Relaxed surfaces of HfRbCsNa2O4 (Ima2)

Miller indices refer to the conventional cell with roughly a = 12.6 Å, b = 9.8 Å, c = 5.8 Å. A slab's termination, or an adsorbate's site, needn't be the most stable one. Unless it was free, the lattice is the bulk crystal's, which may come from another functional.

A (211) slab (6 Cs, 6 Hf, 12 Na, 24 O and 6 Rb atoms), relaxed in r2SCAN+rVV10 with the first 21 atoms held:
54
Lattice="8.3551 0 0 -3.4276 10.6217 0 0 0 27.948" pbc="T T F"
Rb 2.955 8.184 11.841
O -3.249 10.159 12.007
O 0.13 9.429 12.065
Na 1.972 0.611 12.799
Cs 5.983 1.281 12.797
Na 0.315 5.941 12.751
O 3.107 2.538 12.966
O 0.108 3.559 13.518
O 2.529 5.597 13.499
Cs 5.628 4.893 13.765
Hf 1.99 3.773 13.978
Hf 0.276 9.084 13.978
O -0.342 7.289 14.418
O 2.171 9.212 14.465
Rb 5.196 8.55 14.658
O -0.877 10.361 14.917
Na 3.683 1.639 15.238
Na 2.026 6.969 15.191
Rb 0.041 1.38 15.717
O 5.571 2.625 15.941
O 2.192 3.355 15.883
O 6.197 5.89 8.223
Cs 0.131 7.503 8.248
Na 4.981 7.708 8.668
Na 6.943 2.143 8.902
O -1.975 9.329 9.269
O 3.297 10.457 9.436
Cs 3.836 0.555 9.725
O 0.759 1.838 9.883
Hf 6.311 5.319 10.053
Hf -3.229 10.603 10.096
O 5.919 3.417 10.445
O -0.207 5.67 10.647
Rb 3.049 4.194 10.658
O 5.091 6.523 11.007
Na -0.118 3.321 11.261
Na -1.686 8.273 11.308
Cs -0.366 5.004 16.499
Na 2.423 9.835 16.566
Na 3.901 4.63 16.658
O 5.412 6.399 16.993
O 2.345 7.066 17.419
O 4.554 9.49 17.436
Cs -0.622 8.814 17.513
Hf 5.57 2.322 17.866
Hf 4.174 7.601 17.909
O 4.899 0.51 18.142
Rb 2.073 1.976 18.354
O 7.445 2.356 18.466
O 4.327 3.627 18.701
Na 7.115 0.112 19.079
Na 5.627 5.335 19.237
Rb 2.354 5.436 19.779
O 4.399 7.126 19.762

A (110) slab (4 Cs, 4 Hf, 8 Na, 16 O and 4 Rb atoms), relaxed in r2SCAN+rVV10 with the first 14 atoms held:
36
Lattice="5.8005 0 0 2.9003 7.8356 0 0 0 30.9533" pbc="T T F"
Cs 4.691 4.644 12.615
O 4.632 1.599 13.392
Hf 5.733 0 13.562
O 7.532 6.237 13.731
Cs 1.79 3.192 14.508
Na 5.759 6.791 14.987
O 1 0.179 15.196
O 4.632 4.683 15.757
Na 2.859 6.04 15.966
Rb 4.643 1.675 16.487
O 6.801 6.56 17.094
Hf 5.733 4.935 17.345
O 6.801 3.309 17.596
Rb 1.743 0.359 18.203
Na 5.067 3.117 8.228
O 1.116 2.223 8.705
Rb 4.502 7.377 9.016
O 3.582 4.506 9.234
Hf 2.56 2.907 9.793
O 3.759 1.372 10.001
Rb 7.512 6.095 10.815
Na 5.746 1.787 10.995
O 1.752 3.241 11.538
O 3.89 7.634 11.911
Na 2.839 1.104 12.147
Na 2.885 3.801 18.681
O 4.642 5.214 18.943
O 3.918 1.787 19.301
Na 5.811 3.031 19.78
Cs 7.643 6.741 20.014
O 1.905 3.591 20.907
Hf 3.065 2.02 21.057
O 1.948 0.438 21.417
Cs 4.729 5.301 22
O 4.472 2.447 22.308
Na 6.369 1.641 22.676

A (011) slab (6 Cs, 6 Hf, 12 Na, 24 O and 6 Rb atoms), relaxed in r2SCAN+rVV10 with the first 18 atoms held:
54
Lattice="8.3551 0 0 -0.9004 8.3064 0 0 0 30.1054" pbc="T T F"
Rb 2.786 7.759 13.146
O 0.62 2.436 13.237
Na 3.715 4.196 13.216
O 6.082 5.032 13.237
Na -0.856 8.299 13.216
O 3.619 2.287 14.388
O 5.611 7.998 14.388
Rb 0.545 5.262 14.5
Hf 1.737 1.936 14.753
Hf 5.465 6.089 14.753
O 1.535 0.008 15.048
O 3.57 5.68 15.048
Cs 6.454 2.537 15.722
O 1.198 3.038 16.283
Na 3.412 3.859 16.335
O 6.618 5.672 16.283
Na 7.196 7.961 16.335
Cs 3.185 8.204 16.96
Na 1.806 2.625 8.223
Na 6.142 6.232 8.223
Rb 6.007 2.039 8.3
O 2.704 4.697 8.331
O -0.249 7.347 8.331
Rb 2.538 7.483 9.308
O 0.144 2.015 9.536
O 5.715 4.513 9.536
Hf 0.031 0.076 9.81
Hf 3.799 4.192 9.81
O 3.547 2.25 9.978
O 5.582 7.923 9.978
Cs 0.231 4.912 10.421
Na 1.774 1.936 11.335
Na 5.461 6.125 11.335
O 3.233 5.269 11.365
O 0.263 7.936 11.365
Cs 6.209 2.263 11.913
Rb 0.681 5.413 17.845
Na 1.711 1.956 18.181
Na 5.488 6.065 18.181
O 7.045 0.212 18.26
O 4.079 2.874 18.26
Rb 6.913 3.048 19.549
O 1.7 0.119 19.554
O 3.663 5.856 19.554
Hf 3.404 3.923 19.755
Hf 7.261 7.96 19.755
O 1.475 3.541 19.984
O 7.088 6.002 19.984
Cs 4.668 0.546 20.582
O 7.601 0.666 21.294
Na 1.204 1.787 21.296
O 4.471 3.475 21.294
Na 5.374 5.543 21.296
Cs 1.192 5.983 21.535

A (111) slab (10 Cs, 10 Hf, 20 Na, 40 O and 10 Rb atoms), relaxed in r2SCAN+rVV10 with the first 38 atoms held:
90
Lattice="11.161 0 0 -3.0146 13.3873 0 0 0 29.2692" pbc="T T F"
Hf 2.601 1.813 12.332
Hf 8.182 1.813 12.332
O 4.119 0.595 12.424
O 4.793 9.945 12.794
O 1.031 0.866 13.026
Cs 8.233 5.518 13.23
Na 2.59 8.819 13.22
Na 8.17 8.89 13.191
Rb 6.846 12.218 13.247
O 3.061 3.436 13.332
O -0.787 7.78 13.657
Na -0.429 2.363 13.815
Na 5.151 2.434 13.787
O 1.105 10.372 13.863
O 8.642 1.323 14.174
Rb 4.62 5.941 14.291
Cs 3.184 12.671 14.382
O -1.984 10.589 14.486
Hf -0.413 9.424 14.633
Hf 5.167 9.424 14.633
O 6.685 8.206 14.726
O -0.787 4.169 15.095
O 3.597 8.477 15.328
Na 8.17 3.043 15.521
Na 2.59 3.114 15.493
Rb 1.266 6.442 15.549
Cs -0.362 13.129 15.532
O 5.627 11.046 15.634
O 4.793 2.003 15.958
Na 2.137 9.974 16.117
Na 7.717 10.045 16.089
O 6.685 4.595 16.165
O 0.047 8.934 16.476
Rb 10.201 0.164 16.593
Cs 8.764 6.894 16.684
O 3.597 4.813 16.788
Hf -0.413 3.647 16.935
Hf 5.167 3.647 16.935
O 7.735 8.474 8.213
Na 5.549 7.741 8.36
Rb -1.145 10.047 8.403
Na 0.197 6.584 8.673
O 2.413 6.418 8.755
O 4.166 9.073 9.481
Hf 2.567 7.986 9.85
O 0.872 8.99 9.773
Rb 7.984 4.304 9.892
Cs 6.163 10.967 9.885
Hf 8.123 7.76 9.959
O 9.657 6.533 10.063
O 2.217 2.366 10.522
Rb 3.894 4.736 10.547
O 6.534 6.751 10.495
Na 0.104 1.781 10.694
Na 5.61 1.26 10.975
O 8.577 9.363 11.024
Cs 2.708 11.298 11.115
O 7.743 0.215 11.281
Na 5.068 8.127 11.497
Na -0.439 8.253 11.451
O 9.664 2.883 11.641
O 2.859 7.269 11.66
O 6.618 2.969 12.137
Cs 0.641 5.146 12.13
Rb -0.849 11.722 12.157
O 1.126 2.458 17.102
O 1.666 11.844 17.453
O 9.203 2.676 17.665
Na 5.106 10.629 17.777
Na -0.483 10.674 17.849
O 0.11 5.233 17.939
Cs 5.052 7.412 17.895
Rb 6.953 0.575 18.045
O -2.072 12.21 18.107
O 7.317 9.503 18.237
Na 2.151 4.257 18.302
Na 7.659 3.879 18.625
O 3.327 9.527 18.663
O 5.584 3.149 18.757
Rb 0.948 7.768 18.914
O 6.157 12.362 18.875
Cs 3.578 0.79 18.984
Hf 7.735 11.215 19.117
Hf 2.173 11.011 19.172
Cs 10.869 1.174 19.847
O 0.495 10.292 19.897
O 3.045 12.417 20.185
Na 5.085 11.904 20.789
O 8.058 11.363 21.022
Na -1.038 10.786 21.32

A (010) slab (6 Cs, 6 Hf, 12 Na, 24 O and 6 Rb atoms), relaxed in r2SCAN+rVV10:
54
Lattice="5.8005 0 0 0 12.4363 0 0 0 29.449" pbc="T T F"
Na 5.679 0.125 8.199
Na 5.679 6.093 8.199
O 3.732 0.875 8.617
O 3.732 5.343 8.617
Rb 2.189 3.109 8.833
Cs 4.849 9.327 9.112
O 1.182 7.328 9.414
O 1.182 11.327 9.414
Hf 2.728 6.284 10.005
Hf 2.728 12.37 10.005
O 1.916 1.286 11.14
O 1.916 4.932 11.14
O 3.853 7.388 11.175
O 3.853 11.266 11.175
Cs 4.811 3.109 11.358
Rb 1.765 9.327 11.519
Na 0.06 6.393 11.56
Na 0.06 12.261 11.56
Na 2.921 0.001 12.981
Na 2.921 6.217 12.981
O 1.04 7.325 13.512
Rb 4.679 9.327 13.459
O 1.04 11.33 13.512
Cs 1.888 3.109 13.609
O 4.663 1.214 13.676
O 4.663 5.004 13.676
Hf 5.771 0 14.724
Hf 5.771 6.218 14.724
O 4.663 7.432 15.773
Cs 1.888 9.327 15.84
O 4.663 11.222 15.773
O 1.04 1.107 15.937
O 1.04 5.112 15.937
Rb 4.679 3.109 15.99
Na 2.921 -0.001 16.468
Na 2.921 6.219 16.468
Na 0.06 0.175 17.889
Rb 1.765 3.109 17.93
Na 0.06 6.043 17.889
Cs 4.811 9.327 18.091
O 3.853 1.17 18.274
O 3.853 5.048 18.274
O 1.916 7.504 18.309
O 1.916 11.15 18.309
Hf 2.728 0.066 19.444
Hf 2.728 6.152 19.444
O 1.182 1.11 20.035
O 1.182 5.109 20.035
Cs 4.849 3.109 20.337
Rb 2.189 9.327 20.616
O 3.732 7.093 20.832
O 3.732 11.561 20.832
Na 5.679 6.343 21.25
Na 5.679 12.311 21.25

A (112) slab (8 Cs, 8 Hf, 16 Na, 32 O and 8 Rb atoms), relaxed in r2SCAN+rVV10 with the first 31 atoms held:
72
Lattice="8.3551 0 0 -3.8144 15.1998 0 0 0 29.0372" pbc="T T F"
Cs 4.086 2.22 12.537
Hf -1.177 10.774 12.495
O 3.704 14.805 12.723
O 4.069 5.355 12.76
O 3.598 8.533 12.881
Na 1.701 4.558 13.012
Cs 3.54 11.658 13.214
O -1.379 9.048 13.402
Na 0.498 13.108 13.363
O 6.962 2.9 13.606
O -1.716 12.315 13.582
Hf 3.451 6.848 13.849
Rb -1.469 5.983 13.878
O 1.556 6.557 14.261
Na 6.386 0.583 14.383
Rb 1.673 0.05 14.492
O 1.605 3.135 14.743
Na 5.183 9.134 14.734
Hf -0.276 2.922 15.203
Cs 1.172 9.567 15.245
O 4.605 6.952 15.431
O 1.155 12.702 15.468
O 4.498 0.68 15.589
Na -1.213 11.905 15.72
Cs 4.44 3.805 15.922
O 7.876 1.195 16.11
Na 1.399 5.256 16.071
O -0.815 4.462 16.29
O 4.048 10.248 16.314
Rb 3.973 13.331 16.586
Hf 0.537 14.195 16.557
O 0.337 3.265 8.243
Cs 4.504 11.233 8.81
Na -0.212 1.238 8.852
Rb 4.018 1.13 9.006
O 3.526 3.761 9.327
Hf 1.616 3.447 9.668
Cs 6.443 4.258 9.753
O 3.175 13.276 9.952
O 6.456 1.27 10.267
Na 1.113 12.271 10.41
O 1.522 1.646 10.509
Na 3.345 5.514 10.714
O 1.09 4.895 10.895
O -2.276 10.644 10.874
Hf 2.572 14.728 11.126
Rb -2.253 14.043 11.267
O 0.682 14.323 11.45
Na 5.374 8.636 11.698
Rb 0.926 8.031 11.89
Na -0.271 1.923 11.957
O 0.714 10.98 12.093
O -1.383 13.93 16.884
Na 3.653 7.765 17.222
O -1.229 10.546 17.437
Na 6.275 1.017 17.573
Rb -1.018 7.455 17.643
Cs 2.093 1.597 17.899
Hf 5.237 10.27 17.904
O 2.026 4.412 18.096
O 1.609 14.298 18.153
O 1.726 7.602 18.261
Na -0.33 4.111 18.377
Cs 1.731 11.269 18.575
Na -1.671 12.732 18.721
O 5.023 8.589 18.871
O 4.669 11.84 18.868
Hf 1.697 5.947 19.332
O -0.204 5.729 19.794
Na 3.194 8.374 20.055
O 3.031 6.282 20.687
Rb 5.746 6.497 20.831

A (111) slab (10 Cs, 10 Hf, 20 Na, 40 O and 10 Rb atoms), relaxed in r2SCAN+rVV10 with the first 38 atoms held:
90
Lattice="11.161 0 0 -3.0146 13.3873 0 0 0 29.2692" pbc="T T F"
Hf 2.601 1.813 12.332
Hf 8.182 1.813 12.332
O 4.119 0.595 12.424
O 4.793 9.945 12.794
O 1.031 0.866 13.026
Cs 8.233 5.518 13.23
Na 2.59 8.819 13.22
Na 8.17 8.89 13.191
Rb 6.846 12.218 13.247
O 3.061 3.436 13.332
O -0.787 7.78 13.657
Na -0.429 2.363 13.815
Na 5.151 2.434 13.787
O 1.105 10.372 13.863
O 8.642 1.323 14.174
Rb 4.62 5.941 14.291
Cs 3.184 12.671 14.382
O -1.984 10.589 14.486
Hf -0.413 9.424 14.633
Hf 5.167 9.424 14.633
O 6.685 8.206 14.726
O -0.787 4.169 15.095
O 3.597 8.477 15.328
Na 8.17 3.043 15.521
Na 2.59 3.114 15.493
Rb 1.266 6.442 15.549
Cs -0.362 13.129 15.532
O 5.627 11.046 15.634
O 4.793 2.003 15.958
Na 2.137 9.974 16.117
Na 7.717 10.045 16.089
O 6.685 4.595 16.165
O 0.047 8.934 16.476
Rb 10.201 0.164 16.593
Cs 8.764 6.894 16.684
O 3.597 4.813 16.788
Hf -0.413 3.647 16.935
Hf 5.167 3.647 16.935
Cs 2.13 3.61 8.08
O 7.883 8.35 8.188
Na 5.657 7.758 8.325
Rb -1.226 10.173 8.559
O 2.22 6.233 8.731
Na 0.004 6.861 8.686
O 4.113 8.935 9.376
O 0.856 8.868 9.725
Hf 2.539 7.847 9.797
Rb 8.064 4.251 9.871
Hf 8.12 7.721 9.994
Cs 6.028 10.979 10.011
O 9.632 6.494 10.189
O 2.173 2.347 10.484
O 6.481 6.743 10.456
Na 0.066 1.572 10.864
Na 5.657 1.17 10.981
Rb 4.296 4.796 11.048
O 8.551 9.365 10.999
Cs 2.594 11.221 11.184
O 7.78 0.191 11.289
Na -0.437 8.237 11.492
Na 5.045 8.151 11.486
O 9.675 2.853 11.623
O 2.876 7.245 11.624
O 6.596 2.96 12.066
Cs 0.605 5.137 12.228
Rb -0.896 11.734 12.242
O 1.12 2.43 16.973
O 1.657 11.871 17.504
O 9.142 2.743 17.553
Na 5.03 10.586 17.777
O 0.155 5.256 17.893
Na -0.427 10.602 17.881
O -2.067 12.022 17.901
Cs 5.033 7.357 17.995
O 7.247 9.436 18.183
Rb 6.891 0.615 18.263
Na 2.157 4.2 18.309
O 3.185 9.436 18.52
O 5.564 3.211 18.768
Na 7.683 3.781 18.763
O 6.127 12.255 18.76
Cs 2.949 0.624 19.005
Rb 0.912 7.731 18.978
Hf 7.711 11.169 19.019
Hf 2.198 10.976 19.19
O 0.507 10.325 19.951
O 3.265 12.193 20.255
O 7.985 11.156 20.942
Na 5.39 11.992 20.863
Na -1.107 10.687 21.344
